Relaxed structures: Fm-3m BaF2(110) on Fm-3m LiI(110)

1 cell of BaF2(110) on 1 of LiI(110), with [1-10] along [1-10]; the film is strained by −3.0% and −3.0% in the plane and +2.8% along its normal. The learned potential PET-MAD placed the film on the substrate, for up to three pairs of terminations. DFT then relaxed up to 6 Å on each side of the interface, with the rest of the substrate held and the rest of the film rigid, and the same atoms of each slab alone.

The interface (9 Ba, 18 F, 9 I and 9 Li atoms), relaxed in r2SCAN+rVV10:
45
Lattice="4.2215 0 0 0 5.9701 0 0 0 50.4" pbc="T T F"
I 0.007 2.985 6.589
Li 0.002 0.009 7.017
Li 2.121 2.994 8.514
I 2.113 0.003 8.798
I 4.22 2.979 10.842
Li 0.001 0.003 10.929
I 2.111 0 12.928
Li 2.111 2.985 12.928
Li 0 0 15.038
I 0 2.985 15.038
I 2.111 0 17.149
Li 2.111 2.985 17.149
I 0.002 2.98 19.194
Li 0.002 5.966 19.287
Li 2.114 2.984 21.247
I 2.114 5.953 21.469
I 0.004 2.96 23.217
Li 0.005 0.207 23.657
F 0.006 5.768 25.43
Ba 2.116 4.042 25.917
F 0.006 2.891 26.487
Ba 0.006 1.007 28.145
F 2.117 5.426 28.075
F 2.116 2.502 28.213
F 0.006 2.42 30.396
Ba 2.116 3.963 30.379
F 0.006 5.502 30.379
Ba 0.005 0.979 32.628
F 2.116 2.51 32.628
F 2.118 5.418 32.628
F 0.007 2.433 34.866
Ba 2.116 3.964 34.866
F 0.005 5.495 34.865
Ba 0.005 0.979 37.104
F 2.116 2.51 37.103
F 2.118 5.418 37.104
Ba 2.115 3.964 39.334
F 0.006 2.424 39.36
F 0.005 5.504 39.359
Ba 0.003 0.979 41.646
F 2.114 2.526 41.584
F 2.116 5.402 41.584
Ba 2.115 3.962 43.718
F 0.006 2.513 43.802
F 0.005 5.408 43.791

The slab of Fm-3m LiI(110) alone (9 I and 9 Li atoms), relaxed in r2SCAN+rVV10:
18
Lattice="4.2215 0 0 0 5.9701 0 0 0 30.24" pbc="T T F"
I 0.007 2.985 6.667
Li 0.002 0.009 7.095
Li 2.121 2.994 8.592
I 2.113 0.003 8.876
I 4.22 2.979 10.921
Li 0.001 0.003 11.008
I 2.111 0 13.006
Li 2.111 2.985 13.006
Li 0 0 15.117
I 0 2.985 15.117
I 2.111 0 17.227
Li 2.111 2.985 17.227
Li 0 0.01 19.226
I 0.001 2.987 19.315
I 2.113 5.968 21.36
Li 2.112 2.996 21.64
Li 0.003 0.097 23.132
I 0.001 2.983 23.573

The strained slab of Fm-3m BaF2(110) alone (9 Ba and 18 F atoms), relaxed in r2SCAN+rVV10:
27
Lattice="4.2215 0 0 0 5.9701 0 0 0 32" pbc="T T F"
F 0.009 2.515 7.065
Ba 2.119 3.964 7.146
F 0.008 5.41 7.072
Ba 0.006 0.982 9.219
F 2.117 2.528 9.281
F 2.119 5.404 9.281
F 0.009 2.425 11.506
Ba 2.118 3.965 11.531
F 0.009 5.504 11.508
Ba 0.009 0.979 13.762
F 2.119 2.51 13.761
F 2.121 5.418 13.762
F 0.01 2.433 16
Ba 2.12 3.964 15.999
F 0.008 5.495 15.999
Ba 0.009 0.979 18.237
F 2.119 2.51 18.237
F 2.121 5.418 18.238
F 0.009 2.424 20.494
Ba 2.118 3.964 20.468
F 0.009 5.504 20.493
F 2.118 2.526 22.718
F 2.119 5.402 22.718
Ba 0.006 0.979 22.78
F 0.01 2.513 24.935
Ba 2.119 3.962 24.852
F 0.009 5.408 24.925
